Relaxed structures from a DFT study of B on Sc's site in ScAl7N8 (Cm)

They can include metastable forms and reference structures, such as a clean host or a free molecule. Learned potentials proposed many of the starting structures, and made any amorphous part.

A periodic cell (Al28BN32Sc3, charge +2), relaxed in r2SCAN:
64
Lattice="-5.0116 6.3218 5.4805 5.0116 6.3218 -5.4805 -5.0257 6.3218 -5.484" pbc="T T T"
N -0.618 11.817 -9.955
Al 0.042 11.186 -8.179
N -0.601 9.564 -7.489
Al -2.482 9.512 -7.387
Al -2.467 12.646 -7.272
N -0.546 12.646 -7.162
Al -4.861 9.678 -5.651
Al -4.86 15.613 -5.651
N 2.111 9.413 -5.463
N -3.021 9.498 -5.498
Sc -0.012 9.501 -5.488
N -3.005 12.645 -5.455
N -3.02 15.794 -5.498
N -0.679 7.802 -4.557
Al 2.507 7.781 -4.574
Al -2.562 7.867 -4.571
N -5.631 7.15 -4.473
N -5.582 10.884 -4.506
Al -2.448 11.102 -4.504
Al -2.449 14.189 -4.505
N -5.583 14.41 -4.504
N -0.563 11.168 -4.408
Al 0.016 4.788 -2.809
N 1.938 4.781 -2.758
Al 0.015 7.86 -2.807
N 1.937 7.866 -2.758
N -3.089 4.742 -2.736
Al -4.97 7.783 -2.7
N -3.09 7.907 -2.736
Al -4.966 11.029 -2.731
N -3.048 11.074 -2.703
N -3.048 14.217 -2.703
Al -4.966 14.263 -2.73
Al 0.063 11.097 -2.646
N -5.612 9.406 -2.009
N -0.526 3.186 -1.859
N -0.607 6.323 -1.941
Al -7.494 9.457 -1.907
N -0.526 9.463 -1.859
N -5.611 12.645 -1.873
Al -2.447 3.16 -1.834
Al -2.492 6.324 -1.842
Al -2.447 9.488 -1.834
Al -7.525 12.645 -1.85
Al -2.458 12.646 -1.767
N -0.475 12.646 -1.589
B -9.875 12.644 -0.14
N -2.967 6.324 0.038
Sc -0.058 6.326 0.024
Sc -5.023 9.469 -0.009
N -2.901 9.556 0.017
N -8.289 12.646 -0.049
Al -5.053 12.647 -0.04
N -3.183 12.646 -0.034
Al -4.941 6.325 0.109
Al -7.574 11.104 0.909
N -5.69 11.168 0.922
Al -2.506 11.188 0.906
Al -2.455 4.683 0.952
Al -2.456 7.964 0.952
N -5.576 7.802 1.073
N -3.057 4.735 2.751
Al -4.949 7.873 2.834
N -3.058 7.913 2.752

A periodic cell (Al28BN32Sc3, charge +2), relaxed in HSE06:
64
Lattice="-5.0116 6.3218 5.4805 5.0116 6.3218 -5.4805 -5.0257 6.3218 -5.484" pbc="T T T"
Al 0.059 11.17 -8.304
N -0.598 9.57 -7.559
Al -2.462 9.529 -7.443
Al -2.482 12.669 -7.3
N -0.546 12.708 -7.32
Al -4.78 9.456 -5.701
B -4.791 18.562 -5.723
Al 0.029 6.35 -5.45
N -2.925 9.492 -5.532
Sc -0.171 9.497 -5.531
N 1.889 9.508 -5.532
N -3.055 12.61 -5.468
Al -4.982 15.805 -5.483
N 1.963 6.416 -5.425
N -3.059 15.789 -5.421
N -5.443 17.616 -4.738
Al -2.556 7.849 -4.542
N -0.675 7.795 -4.502
Al 2.468 8.042 -4.529
Al -2.456 11.107 -4.495
Al -2.498 14.176 -4.513
N -5.562 14.286 -4.527
N -0.574 11.176 -4.431
N -5.723 8.758 -4.311
N -5.698 10.468 -4.348
Al 0.035 4.818 -2.771
N 1.965 4.801 -2.793
N -3.07 4.77 -2.73
N -3.109 7.934 -2.721
Al 0.007 7.888 -2.728
N 1.924 7.924 -2.711
N -3.065 11.087 -2.677
Al 0.037 11.054 -2.667
N -3.037 14.215 -2.684
Al -4.955 14.258 -2.748
Al -4.998 8.039 -2.634
Al -4.974 11.011 -2.571
N -0.519 3.182 -1.891
N -0.596 6.328 -1.855
Al -2.478 3.189 -1.828
Al -2.499 6.338 -1.834
Al -7.525 9.485 -1.773
Al -2.43 9.491 -1.803
N -0.531 9.471 -1.818
Al -7.519 12.659 -1.838
N -5.592 12.669 -1.826
N -5.631 9.516 -1.718
Al -2.449 12.668 -1.733
N -0.453 12.605 -1.549
Al -4.972 6.327 0.044
N -2.971 6.308 0.048
N -2.893 9.536 0.037
N -8.337 12.61 -0.035
Sc -0.098 6.185 0.084
Sc -4.985 9.484 0.172
Al -7.546 11.083 0.941
Al -2.384 11.169 0.882
Al -2.616 4.65 0.968
Al -2.429 7.939 0.95
N -5.665 11.216 0.973
N -5.613 7.749 1.073
N -3.067 7.906 2.748
N -3.081 4.742 2.792
Al -4.961 7.835 2.818

A periodic cell (Al28BN32Sc3), relaxed in HSE06:
64
Lattice="-5.0116 6.3218 5.4805 5.0116 6.3218 -5.4805 -5.0257 6.3218 -5.484" pbc="T T T"
Al 0.022 11.122 -8.281
N -0.618 9.545 -7.455
Al -2.514 9.508 -7.342
Al -2.461 12.644 -7.303
N -0.539 12.644 -7.271
Al -2.514 15.78 -7.342
B -4.962 6.322 -5.467
N -3.298 6.322 -5.477
Al -0.007 6.322 -5.468
N 1.893 6.322 -5.466
Al -4.98 9.396 -5.484
N 2.058 9.45 -5.465
N -3.029 9.496 -5.475
Sc -0.039 9.5 -5.472
N -2.986 12.644 -5.474
N -3.03 15.792 -5.475
Al -4.981 15.892 -5.484
N -5.492 7.685 -4.678
N -5.492 17.603 -4.678
Al 2.597 7.843 -4.586
Al -2.57 7.865 -4.56
N -0.669 7.803 -4.529
N -5.591 10.902 -4.501
Al -2.48 11.087 -4.512
Al -2.48 14.202 -4.512
N -5.591 14.386 -4.501
N -0.582 11.174 -4.41
Al 0.017 4.764 -2.766
N 1.951 4.768 -2.767
Al -4.99 7.845 -2.8
Al 0.017 7.88 -2.767
N 1.951 7.877 -2.767
N -3.089 4.735 -2.723
N -3.089 7.909 -2.723
Al -4.998 11.034 -2.722
N -3.066 11.074 -2.691
N -3.066 14.214 -2.691
Al -4.998 14.254 -2.722
Al 0.035 11.104 -2.623
N -5.63 9.421 -1.974
N -0.611 6.322 -1.93
Al -2.447 3.168 -1.821
N -0.529 3.177 -1.827
Al -2.505 6.322 -1.839
Al -2.447 9.476 -1.821
N -0.529 9.468 -1.828
Al -7.558 12.644 -1.793
N -5.617 12.644 -1.821
Al -2.454 12.644 -1.752
N -0.5 12.644 -1.557
N -3.001 6.322 0.036
Sc -0.036 6.322 0.018
Sc -5.051 9.467 0.009
N -2.954 9.517 0.015
Al -4.972 6.322 0.067
Al -7.582 11.101 0.921
Al -2.414 11.123 0.894
Al -2.461 4.697 0.963
Al -2.461 7.947 0.963
N -5.681 11.163 0.951
N -5.594 7.792 1.07
N -3.075 4.742 2.772
N -3.075 7.903 2.772
Al -4.977 7.862 2.857

A periodic cell (Al28BN32Sc3, charge -1, net moment 1 μB), relaxed in HSE06:
64
Lattice="-5.0116 6.3218 5.4805 5.0116 6.3218 -5.4805 -5.0257 6.3218 -5.484" pbc="T T T"
Al 0.022 11.1 -8.287
N -0.606 9.505 -7.485
Al -2.498 9.493 -7.359
Al -2.457 12.644 -7.317
N -0.536 12.644 -7.299
B -4.967 6.322 -5.469
N -3.308 6.322 -5.466
N 1.893 6.323 -5.467
Al -4.983 9.386 -5.497
N 2.022 9.437 -5.479
N -3.022 9.489 -5.483
Sc -0.063 9.479 -5.5
N -2.939 12.644 -5.502
N -3.022 15.799 -5.483
Al -4.983 15.902 -5.497
Al -0.016 6.322 -5.439
Sc -5.034 12.644 -5.346
N -5.496 7.682 -4.687
N -5.496 17.607 -4.687
Al -2.563 7.864 -4.552
Al 2.592 7.85 -4.592
N -0.666 7.806 -4.502
N -5.647 10.829 -4.532
Al -2.472 11.097 -4.52
Al -2.472 14.191 -4.52
N -5.647 14.459 -4.532
N -0.572 11.168 -4.433
N 1.957 4.761 -2.772
Al -4.99 7.867 -2.807
N 1.957 7.884 -2.772
Al -4.978 11.144 -2.795
Al -4.978 14.144 -2.795
N -3.088 4.737 -2.721
Al 0.018 4.77 -2.739
N -3.088 7.908 -2.721
Al 0.018 7.875 -2.739
N -3.029 11.067 -2.692
N -3.029 14.221 -2.692
Al 0.025 11.102 -2.643
N -5.617 9.462 -2.004
N -0.599 6.322 -1.908
Al -7.509 9.474 -1.878
Al -2.451 3.166 -1.821
N -0.531 3.167 -1.832
Al -2.483 6.322 -1.832
Al -2.451 9.478 -1.822
N -0.531 9.477 -1.832
Al -7.572 12.644 -1.781
Al -2.452 12.644 -1.761
N -5.669 12.644 -1.734
N -0.497 12.644 -1.565
Al -4.981 6.322 0.045
N -3.017 6.322 0.031
Sc -5.074 9.487 -0.019
N -2.989 9.529 0.001
Al -2.484 4.685 0.946
Al -2.484 7.96 0.946
Al -7.574 11.103 0.928
Al -2.42 11.117 0.888
N -5.584 7.798 1.048
N -5.678 11.16 0.979
N -3.089 4.749 2.764
Al -4.987 7.864 2.838
N -3.089 7.896 2.764

A periodic cell (Al28BN32Sc3, charge +1, net moment 1 μB), relaxed in HSE06:
64
Lattice="-5.0116 6.3218 5.4805 5.0116 6.3218 -5.4805 -5.0257 6.3218 -5.484" pbc="T T T"
Al 0.023 11.124 -8.267
N -0.625 9.547 -7.454
Al -2.517 9.517 -7.34
Al -2.461 12.644 -7.306
N -0.54 12.644 -7.265
Al -2.517 15.771 -7.34
N -3.275 6.322 -5.484
Al -0.027 6.322 -5.455
N 1.913 6.322 -5.477
Al -4.981 9.394 -5.481
N 2.056 9.446 -5.469
N -3.033 9.495 -5.477
Sc -0.038 9.5 -5.478
N -2.989 12.644 -5.477
N -3.033 15.793 -5.477
Al -4.981 15.894 -5.481
B -4.972 6.321 -5.399
N -5.488 7.678 -4.66
N -5.487 17.611 -4.661
Al -2.567 7.88 -4.556
Al 2.605 7.854 -4.581
N -0.665 7.805 -4.532
N -5.598 10.899 -4.508
Al -2.48 11.087 -4.531
Al -2.48 14.201 -4.531
N -5.598 14.389 -4.508
N -0.584 11.172 -4.405
Al 0.016 4.773 -2.765
N 1.948 4.77 -2.773
Al -4.989 7.843 -2.787
Al 0.016 7.871 -2.765
N 1.948 7.874 -2.772
N -3.09 4.734 -2.726
N -3.09 7.91 -2.725
Al -5.029 11.013 -2.739
N -3.075 11.061 -2.705
N -3.075 14.227 -2.706
Al -5.029 14.276 -2.74
Al 0.05 11.047 -2.65
N -5.637 9.419 -1.973
N -0.614 6.322 -1.93
Al -2.447 3.179 -1.817
N -0.531 3.181 -1.825
Al -2.505 6.322 -1.842
Al -2.447 9.466 -1.817
N -0.531 9.463 -1.825
Al -7.538 12.644 -1.802
N -5.588 12.644 -1.826
Al -2.713 12.644 -1.8
N -0.335 12.644 -1.49
N -3.007 6.322 0.032
Sc -0.04 6.322 0.017
Sc -5.05 9.466 0.002
N -2.955 9.52 0.011
Al -4.974 6.322 0.068
Al -2.464 4.7 0.947
Al -2.464 7.945 0.947
Al -7.578 11.086 0.925
Al -2.407 11.112 0.899
N -5.676 11.161 0.949
N -5.595 7.794 1.075
N -3.068 4.745 2.768
Al -4.961 7.919 2.831
N -3.068 7.899 2.769

A periodic cell (Al28BN32Sc3, charge -2), relaxed in HSE06:
64
Lattice="-5.0116 6.3218 5.4805 5.0116 6.3218 -5.4805 -5.0257 6.3218 -5.484" pbc="T T T"
Al 0.028 11.08 -8.289
N -0.592 9.484 -7.503
Al -2.469 9.479 -7.369
Al -2.438 12.643 -7.321
N -0.519 12.643 -7.312
B -4.963 6.321 -5.458
N 1.901 6.321 -5.458
Al -4.967 9.361 -5.511
N 2.015 9.43 -5.482
N -3.001 9.478 -5.485
Sc -0.067 9.459 -5.523
N -2.921 12.643 -5.515
N -3.001 15.808 -5.485
Al -4.967 15.926 -5.51
N -3.316 6.322 -5.448
Al -0.016 6.321 -5.376
Sc -5.025 12.643 -5.287
N -5.491 7.673 -4.688
N -5.491 17.614 -4.688
Al 2.601 7.854 -4.593
N -5.656 10.773 -4.577
N -5.656 14.514 -4.577
N -0.655 7.819 -4.461
Al -2.548 7.858 -4.544
Al -2.466 11.102 -4.515
N -0.561 11.163 -4.453
Al -2.466 14.185 -4.515
Al -4.963 11.301 -2.862
Al -4.963 13.986 -2.862
N 1.97 4.758 -2.77
Al -4.984 7.884 -2.809
N 1.97 7.885 -2.77
N -3.081 4.736 -2.716
Al 0.03 4.768 -2.714
N -3.081 7.907 -2.716
Al 0.03 7.875 -2.714
N -2.984 11.056 -2.683
Al 0.025 11.103 -2.656
N -2.984 14.23 -2.683
N -5.603 9.48 -2.023
N -0.591 6.322 -1.897
Al -7.481 9.486 -1.888
Al -2.442 3.164 -1.817
N -0.514 3.158 -1.838
Al -2.467 6.321 -1.829
Al -2.442 9.479 -1.817
N -0.514 9.485 -1.838
Al -7.578 12.643 -1.757
Al -2.44 12.643 -1.764
N -5.72 12.643 -1.592
N -0.486 12.643 -1.571
Al -4.974 6.322 0.032
N -3.017 6.321 0.025
Sc -5.079 9.506 -0.042
N -2.997 9.535 -0.002
Al -2.472 4.678 0.94
Al -2.472 7.965 0.94
Al -7.559 11.106 0.937
Al -2.41 11.111 0.887
N -5.573 7.801 1.028
N -5.667 11.146 1.02
N -3.09 4.752 2.76
Al -4.987 7.862 2.825
N -3.09 7.891 2.76

A periodic cell (Al28BN32Sc3, charge +2), relaxed in DD-RSH-CAM:
64
Lattice="-5.0116 6.3218 5.4805 5.0116 6.3218 -5.4805 -5.0257 6.3218 -5.484" pbc="T T T"
Al 0.06 11.17 -8.304
N -0.602 9.572 -7.558
Al -2.464 9.529 -7.443
Al -2.48 12.67 -7.3
N -0.545 12.71 -7.319
Al -4.783 9.46 -5.695
B -4.79 18.553 -5.727
N -2.929 9.493 -5.531
Sc -0.17 9.497 -5.53
N 1.891 9.51 -5.531
N -3.048 12.61 -5.466
Al -4.978 15.8 -5.488
Al 0.025 6.348 -5.447
N 1.96 6.418 -5.423
N -3.056 15.785 -5.423
N -5.443 17.609 -4.74
Al -2.558 7.848 -4.543
N -0.679 7.793 -4.505
Al 2.466 8.047 -4.528
Al -2.455 11.109 -4.493
Al -2.495 14.175 -4.508
N -5.564 14.29 -4.524
N -0.576 11.177 -4.43
N -5.724 8.765 -4.309
N -5.698 10.476 -4.349
Al 0.034 4.818 -2.772
N 1.965 4.801 -2.793
N -3.072 4.769 -2.731
N -3.11 7.935 -2.722
Al 0.006 7.885 -2.732
N 1.924 7.924 -2.712
Al 0.039 11.047 -2.669
N -3.065 11.087 -2.675
N -3.038 14.216 -2.681
Al -4.956 14.261 -2.747
Al -4.998 8.044 -2.633
Al -4.975 11.009 -2.57
N -0.518 3.182 -1.886
N -0.6 6.327 -1.864
Al -2.476 3.189 -1.827
Al -2.501 6.337 -1.837
Al -7.525 9.485 -1.775
Al -2.428 9.491 -1.803
N -0.532 9.467 -1.82
Al -7.52 12.656 -1.842
N -5.594 12.669 -1.825
N -5.632 9.517 -1.72
Al -2.452 12.668 -1.728
N -0.452 12.598 -1.553
Al -4.974 6.329 0.05
N -2.969 6.309 0.047
N -2.891 9.537 0.037
N -8.337 12.603 -0.039
Sc -0.091 6.199 0.073
Sc -4.985 9.484 0.169
Al -7.546 11.078 0.943
Al -2.384 11.171 0.88
Al -2.614 4.649 0.967
Al -2.427 7.941 0.952
N -5.667 11.213 0.974
N -5.611 7.751 1.078
N -3.066 7.906 2.749
N -3.082 4.74 2.789
Al -4.958 7.836 2.822

A periodic cell (Al28BN32Sc3), relaxed in DD-RSH-CAM:
64
Lattice="-5.0116 6.3218 5.4805 5.0116 6.3218 -5.4805 -5.0257 6.3218 -5.484" pbc="T T T"
Al 0.023 11.123 -8.28
N -0.619 9.546 -7.455
Al -2.514 9.509 -7.343
Al -2.459 12.644 -7.303
N -0.54 12.644 -7.269
Al -2.514 15.779 -7.343
B -4.965 6.322 -5.467
N -3.299 6.322 -5.477
Al -0.01 6.322 -5.467
N 1.889 6.322 -5.466
Al -4.979 9.397 -5.485
N 2.061 9.449 -5.466
N -3.028 9.497 -5.475
Sc -0.038 9.499 -5.471
N -2.983 12.644 -5.472
N -3.028 15.791 -5.475
Al -4.979 15.892 -5.486
N -5.494 7.687 -4.676
N -5.494 17.601 -4.676
Al 2.595 7.84 -4.587
Al -2.571 7.866 -4.559
N -0.671 7.802 -4.529
N -5.591 10.901 -4.502
Al -2.477 11.088 -4.511
Al -2.477 14.201 -4.511
N -5.591 14.387 -4.502
N -0.582 11.174 -4.409
Al 0.015 4.767 -2.768
N 1.95 4.769 -2.767
Al -4.988 7.843 -2.799
Al 0.015 7.878 -2.768
N 1.95 7.876 -2.767
N -3.09 4.736 -2.722
N -3.09 7.909 -2.723
Al -4.999 11.031 -2.724
N -3.067 11.073 -2.691
N -3.067 14.214 -2.691
Al -4.999 14.257 -2.724
Al 0.037 11.102 -2.622
N -5.63 9.42 -1.975
N -0.613 6.322 -1.932
Al -2.444 3.168 -1.821
N -0.529 3.177 -1.828
Al -2.506 6.322 -1.84
Al -2.445 9.476 -1.821
N -0.529 9.467 -1.829
Al -7.559 12.644 -1.795
N -5.619 12.644 -1.821
Al -2.457 12.644 -1.749
N -0.502 12.644 -1.56
N -2.999 6.322 0.036
Sc -0.033 6.322 0.016
Sc -5.05 9.468 0.01
N -2.951 9.517 0.015
Al -4.973 6.322 0.071
Al -7.583 11.101 0.922
Al -2.416 11.125 0.893
Al -2.459 4.696 0.963
Al -2.459 7.949 0.963
N -5.683 11.164 0.951
N -5.593 7.792 1.072
N -3.075 4.741 2.771
N -3.075 7.904 2.771
Al -4.975 7.864 2.858

A periodic cell (Al28BN32Sc3, charge -1, net moment 1 μB), relaxed in DD-RSH-CAM:
64
Lattice="-5.0116 6.3218 5.4805 5.0116 6.3218 -5.4805 -5.0257 6.3218 -5.484" pbc="T T T"
Al 0.024 11.102 -8.288
N -0.606 9.51 -7.484
Al -2.495 9.494 -7.36
Al -2.448 12.644 -7.322
N -0.529 12.644 -7.295
B -4.971 6.322 -5.469
N -3.311 6.322 -5.468
N 1.885 6.322 -5.47
Al -4.981 9.379 -5.5
N 2.027 9.437 -5.48
N -3.018 9.492 -5.481
Sc -0.058 9.477 -5.498
N -2.935 12.644 -5.509
N -3.018 15.797 -5.481
Al -4.981 15.909 -5.5
Al -0.025 6.322 -5.435
Sc -5.029 12.644 -5.336
N -5.499 7.682 -4.685
N -5.499 17.607 -4.685
Al 2.591 7.846 -4.596
Al -2.567 7.861 -4.553
N -0.671 7.807 -4.5
N -5.645 10.823 -4.537
Al -2.474 11.103 -4.515
Al -2.474 14.186 -4.515
N -5.645 14.466 -4.537
N -0.575 11.167 -4.431
N 1.956 4.762 -2.774
Al -4.988 7.864 -2.808
N 1.956 7.883 -2.774
Al -4.983 11.142 -2.799
Al -4.983 14.146 -2.799
N -3.088 4.737 -2.72
Al 0.016 4.776 -2.742
N -3.088 7.908 -2.72
Al 0.017 7.868 -2.742
N -3.032 11.064 -2.689
N -3.032 14.225 -2.689
Al 0.025 11.101 -2.64
N -5.617 9.457 -2.003
N -0.598 6.322 -1.897
Al -7.507 9.472 -1.879
Al -2.446 3.166 -1.822
N -0.527 3.172 -1.835
Al -2.482 6.322 -1.832
Al -2.446 9.478 -1.822
N -0.527 9.473 -1.835
Al -7.575 12.644 -1.782
Al -2.454 12.644 -1.761
N -5.672 12.644 -1.732
N -0.501 12.644 -1.57
N -3.017 6.322 0.03
Sc -5.07 9.49 -0.017
N -2.984 9.529 0.001
Al -4.982 6.322 0.052
Al -2.479 4.683 0.947
Al -2.479 7.962 0.947
Al -7.579 11.105 0.928
Al -2.421 11.121 0.884
N -5.587 7.799 1.049
N -5.683 11.16 0.98
N -3.091 4.746 2.763
Al -4.987 7.866 2.841
N -3.091 7.899 2.763

A periodic cell (Al28BN32Sc3, charge -2), relaxed in DD-RSH-CAM:
64
Lattice="-5.0116 6.3218 5.4805 5.0116 6.3218 -5.4805 -5.0257 6.3218 -5.484" pbc="T T T"
Al 0.029 11.082 -8.289
N -0.595 9.49 -7.5
Al -2.47 9.481 -7.37
Al -2.436 12.643 -7.32
N -0.519 12.643 -7.311
B -4.963 6.321 -5.457
N 1.898 6.321 -5.458
Al -4.968 9.36 -5.512
N 2.017 9.429 -5.482
N -3.002 9.478 -5.484
Sc -0.066 9.459 -5.521
N -2.921 12.643 -5.516
N -3.002 15.809 -5.484
Al -4.968 15.926 -5.512
N -3.315 6.322 -5.448
Al -0.02 6.321 -5.374
Sc -5.025 12.643 -5.289
N -5.492 7.673 -4.687
N -5.492 17.613 -4.687
Al 2.6 7.851 -4.594
N -5.653 10.773 -4.581
N -5.653 14.514 -4.581
N -0.656 7.818 -4.459
Al -2.548 7.859 -4.543
Al -2.464 11.103 -4.514
N -0.561 11.164 -4.452
Al -2.464 14.184 -4.514
Al -4.965 11.298 -2.862
Al -4.965 13.989 -2.862
N 1.968 4.759 -2.77
Al -4.982 7.883 -2.808
N 1.968 7.883 -2.77
N -3.081 4.736 -2.716
Al 0.027 4.77 -2.715
N -3.082 7.907 -2.716
Al 0.027 7.873 -2.715
N -2.984 11.056 -2.683
Al 0.027 11.102 -2.656
N -2.984 14.231 -2.683
N -5.607 9.475 -2.02
N -0.593 6.322 -1.894
Al -7.482 9.484 -1.889
Al -2.439 3.163 -1.818
N -0.513 3.158 -1.839
Al -2.469 6.321 -1.83
Al -2.439 9.48 -1.818
N -0.513 9.485 -1.839
Al -7.577 12.643 -1.758
Al -2.442 12.643 -1.763
N -5.721 12.643 -1.589
N -0.486 12.643 -1.574
Al -4.975 6.322 0.036
N -3.016 6.321 0.024
Sc -5.077 9.506 -0.04
N -2.995 9.535 -0.002
Al -2.468 4.677 0.939
Al -2.468 7.966 0.939
Al -7.56 11.106 0.938
Al -2.412 11.114 0.887
N -5.573 7.801 1.028
N -5.668 11.147 1.021
N -3.089 4.75 2.759
Al -4.984 7.863 2.824
N -3.089 7.893 2.759

A periodic cell (Al28BN32Sc3, charge +1, net moment 1 μB), relaxed in DD-RSH-CAM:
64
Lattice="-5.0116 6.3218 5.4805 5.0116 6.3218 -5.4805 -5.0257 6.3218 -5.484" pbc="T T T"
Al 0.027 11.13 -8.269
N -0.634 9.563 -7.449
Al -2.517 9.523 -7.343
Al -2.458 12.644 -7.311
N -0.539 12.644 -7.264
Al -2.517 15.765 -7.343
N -3.251 6.322 -5.461
N 1.879 6.322 -5.463
Al -4.974 9.388 -5.486
N 2.057 9.438 -5.473
N -3.03 9.498 -5.478
Sc -0.038 9.504 -5.473
N -2.98 12.644 -5.477
N -3.029 15.79 -5.478
Al -4.973 15.899 -5.487
B -4.913 6.32 -5.398
Al -0.045 6.322 -5.411
N -5.476 7.672 -4.666
N -5.476 17.617 -4.667
Al 2.612 7.846 -4.587
N -0.67 7.814 -4.519
Al -2.563 7.883 -4.545
N -5.606 10.895 -4.527
Al -2.474 11.089 -4.527
Al -2.474 14.199 -4.527
N -5.606 14.393 -4.527
N -0.579 11.174 -4.398
Al 0.016 4.765 -2.759
N 1.947 4.771 -2.775
Al -4.985 7.837 -2.788
Al 0.016 7.879 -2.759
N 1.947 7.873 -2.775
Al -5.058 10.973 -2.763
Al -5.058 14.315 -2.763
N -3.089 4.731 -2.717
N -3.089 7.913 -2.717
N -3.116 11.049 -2.719
N -3.116 14.239 -2.719
Al 0.076 11.063 -2.642
N -5.645 9.403 -1.968
N -0.611 6.322 -1.93
Al -2.446 3.17 -1.818
N -0.532 3.167 -1.826
Al -2.503 6.322 -1.842
Al -2.446 9.474 -1.818
N -0.532 9.478 -1.826
Al -7.519 12.644 -1.798
N -5.537 12.644 -1.824
Al -3.002 12.644 -1.808
N -0.203 12.644 -1.494
N -3.006 6.322 0.03
Sc -0.032 6.322 0.01
Sc -5.048 9.462 0.007
N -2.954 9.529 0.008
Al -4.973 6.322 0.073
Al -2.463 4.694 0.939
Al -2.463 7.95 0.939
Al -7.575 11.083 0.936
Al -2.4 11.12 0.893
N -5.681 11.151 0.961
N -5.591 7.792 1.083
N -3.042 4.743 2.765
Al -4.936 7.903 2.838
N -3.042 7.901 2.765

A periodic cell (Al28BN32Sc3, charge +1, net moment 1 μB), relaxed in HSE06:
64
Lattice="-5.0116 6.3218 5.4805 5.0116 6.3218 -5.4805 -5.0257 6.3218 -5.484" pbc="T T T"
Al 0.025 11.129 -8.27
N -0.628 9.56 -7.452
Al -2.512 9.526 -7.339
Al -2.461 12.644 -7.308
N -0.54 12.644 -7.269
Al -2.512 15.762 -7.338
N -3.258 6.322 -5.467
N 1.89 6.322 -5.468
Al -4.979 9.389 -5.486
N 2.053 9.443 -5.47
N -3.034 9.495 -5.478
Sc -0.04 9.499 -5.477
N -2.987 12.644 -5.477
N -3.034 15.793 -5.477
Al -4.979 15.899 -5.486
B -4.923 6.321 -5.405
Al -0.037 6.322 -5.406
N -5.478 7.675 -4.667
N -5.477 17.615 -4.668
Al 2.609 7.85 -4.589
N -0.672 7.815 -4.52
Al -2.566 7.882 -4.547
N -5.605 10.892 -4.521
Al -2.477 11.088 -4.532
Al -2.477 14.2 -4.532
N -5.605 14.396 -4.522
N -0.581 11.172 -4.4
Al 0.019 4.769 -2.76
N 1.949 4.771 -2.776
Al -4.986 7.838 -2.789
Al 0.019 7.875 -2.761
N 1.949 7.873 -2.775
Al -5.048 10.977 -2.76
Al -5.048 14.311 -2.76
N -3.089 4.732 -2.719
N -3.088 7.911 -2.718
N -3.105 11.044 -2.72
N -3.105 14.245 -2.721
Al 0.072 11.062 -2.645
N -5.64 9.406 -1.971
N -0.611 6.322 -1.924
Al -2.446 3.174 -1.815
N -0.527 3.17 -1.828
Al -2.504 6.322 -1.838
Al -2.446 9.471 -1.816
N -0.527 9.474 -1.829
Al -7.517 12.644 -1.798
N -5.526 12.644 -1.818
Al -2.986 12.644 -1.815
N -0.221 12.644 -1.498
N -3.014 6.323 0.032
Sc -0.038 6.322 0.025
Sc -5.052 9.467 0.004
N -2.959 9.523 0.01
Al -4.979 6.322 0.067
Al -2.464 4.699 0.941
Al -2.464 7.945 0.941
Al -7.577 11.084 0.933
Al -2.402 11.116 0.891
N -5.683 11.151 0.961
N -5.592 7.793 1.08
N -3.039 4.741 2.77
Al -4.939 7.903 2.836
N -3.039 7.902 2.77
